Relaxed surfaces of FeRhRu2Al5 (Cmcm)

Miller indices refer to the conventional cell with roughly a = 4.3 Å, b = 26.1 Å, c = 4.3 Å. A slab's termination, or an adsorbate's site, needn't be the most stable one. Unless it was free, the lattice is the bulk crystal's, which may come from another functional.

A (010) slab (20 Al, 4 Fe, 4 Rh and 8 Ru atoms), relaxed in r2SCAN with the first 12 atoms held:
36
Lattice="6.0279 0 0 -0.001 6.1856 0 0 0 25.6651" pbc="T T F"
Fe 2.265 0.77 11.408
Fe 5.279 3.863 11.408
Rh 5.279 0.769 11.45
Rh 2.265 3.862 11.45
Al 0.757 2.317 12.833
Al 3.772 2.317 12.832
Al 0.757 5.41 12.832
Al 3.771 5.41 12.833
Rh 2.264 0.771 14.215
Rh 5.278 3.864 14.215
Fe 5.278 0.771 14.257
Fe 2.264 3.864 14.257
Al 0.758 2.316 7.278
Al 3.772 2.316 7.279
Al 0.758 5.409 7.279
Al 3.772 5.409 7.278
Ru 2.266 0.77 8.527
Ru 5.28 0.77 8.458
Ru 2.265 3.863 8.458
Ru 5.279 3.862 8.527
Al 0.758 2.316 9.993
Al 3.772 2.316 9.993
Al 0.758 5.409 9.993
Al 3.772 5.409 9.993
Al 0.757 2.318 15.672
Al 3.771 2.318 15.672
Al 0.756 5.41 15.672
Al 3.77 5.41 15.672
Ru 5.278 0.771 17.138
Ru 2.263 3.864 17.138
Ru 2.264 0.771 17.207
Ru 5.277 3.864 17.207
Al 0.757 2.317 18.387
Al 3.771 2.318 18.387
Al 0.756 5.41 18.387
Al 3.77 5.41 18.387
